Relaxed crystal structures

NbB (Cmcm), relaxed in BEEF-vdW:
{"group": "Cmcm", "cell": {"a": 3.306, "b": 8.758, "c": 3.171}, "sites": [["Nb", "4c", 0, 0.1453, 0.25], ["B", "4c", 0, 0.4415, 0.25]]}

NbB (I41/amd), relaxed in r2SCAN:
{"group": "I4_1/amd", "origin": 2, "cell": {"a": 3.228, "c": 17.536}, "sites": [["Nb", "8e", 0, 0.25, 0.1769], ["B", "8e", 0, 0.25, 0.0293]]}
